Relaxed surfaces of Rb2HfS3 (Pnma)

Miller indices refer to the conventional cell with roughly a = 6.9 Å, b = 12.6 Å, c = 8.7 Å. A slab's termination, or an adsorbate's site, needn't be the most stable one. Unless it was free, the lattice is the bulk crystal's, which may come from another functional.

A (010) slab (4 Hf, 8 Rb and 12 S atoms), relaxed in r2SCAN:
24
Lattice="6.8446 0 0 0 8.737 0 0 0 26.044" pbc="T T F"
Rb 1.695 0.634 8.119
Rb 5.117 3.734 8.119
S 0.108 6.46 8.202
S 3.53 6.646 8.202
S 5.513 0.909 9.861
S 2.09 3.46 9.861
Hf 1.859 5.803 9.86
Hf 5.281 7.303 9.86
S 0.07 6.409 11.566
S 3.492 6.696 11.566
Rb 1.59 0.796 11.954
Rb 5.012 3.572 11.954
Rb 1.833 5.165 14.09
Rb 5.255 7.941 14.09
S 3.352 2.041 14.478
S 6.775 2.328 14.478
Hf 1.563 1.434 16.184
Hf 4.986 2.934 16.184
S 4.754 5.277 16.183
S 1.332 7.828 16.183
S 3.315 2.091 17.842
S 6.737 2.277 17.842
Rb 1.728 5.003 17.925
Rb 5.15 8.103 17.925

A (010) slab (8 Hf, 16 Rb and 24 S atoms), relaxed in r2SCAN with the first 24 atoms held:
48
Lattice="6.8446 0 0 0 8.737 0 0 0 38.4474" pbc="T T F"
Rb 1.811 5.162 14.152
Rb 5.233 7.944 14.152
S 3.374 2.069 14.431
S 6.796 2.299 14.431
Hf 1.607 1.454 16.123
Hf 5.029 2.914 16.123
S 4.805 5.239 16.123
S 1.382 7.867 16.123
S 3.374 2.069 17.815
S 6.796 2.299 17.815
Rb 1.811 5.162 18.094
Rb 5.233 7.944 18.094
Rb 1.611 0.793 20.353
Rb 5.034 3.575 20.353
S 0.048 6.438 20.633
S 3.471 6.668 20.633
S 5.462 0.87 22.325
S 2.04 3.498 22.325
Hf 1.816 5.823 22.325
Hf 5.238 7.283 22.325
S 0.048 6.438 24.016
S 3.471 6.668 24.016
Rb 1.611 0.793 24.296
Rb 5.034 3.575 24.296
Rb 1.622 0.63 8.1
Rb 5.045 3.738 8.1
S 0.069 6.436 8.228
S 3.492 6.669 8.228
S 5.498 0.91 9.867
S 2.075 3.458 9.867
Hf 1.834 5.802 9.885
Hf 5.256 7.304 9.885
S 0.059 6.429 11.594
S 3.482 6.677 11.594
Rb 1.603 0.777 11.929
Rb 5.025 3.591 11.929
Rb 1.819 5.146 26.518
Rb 5.242 7.96 26.518
S 3.363 2.06 26.854
S 6.785 2.308 26.854
Hf 1.588 1.433 28.562
Hf 5.011 2.935 28.562
S 4.769 5.279 28.58
S 1.347 7.827 28.58
S 3.353 2.068 30.219
S 6.775 2.301 30.219
Rb 1.8 4.999 30.347
Rb 5.222 8.107 30.347
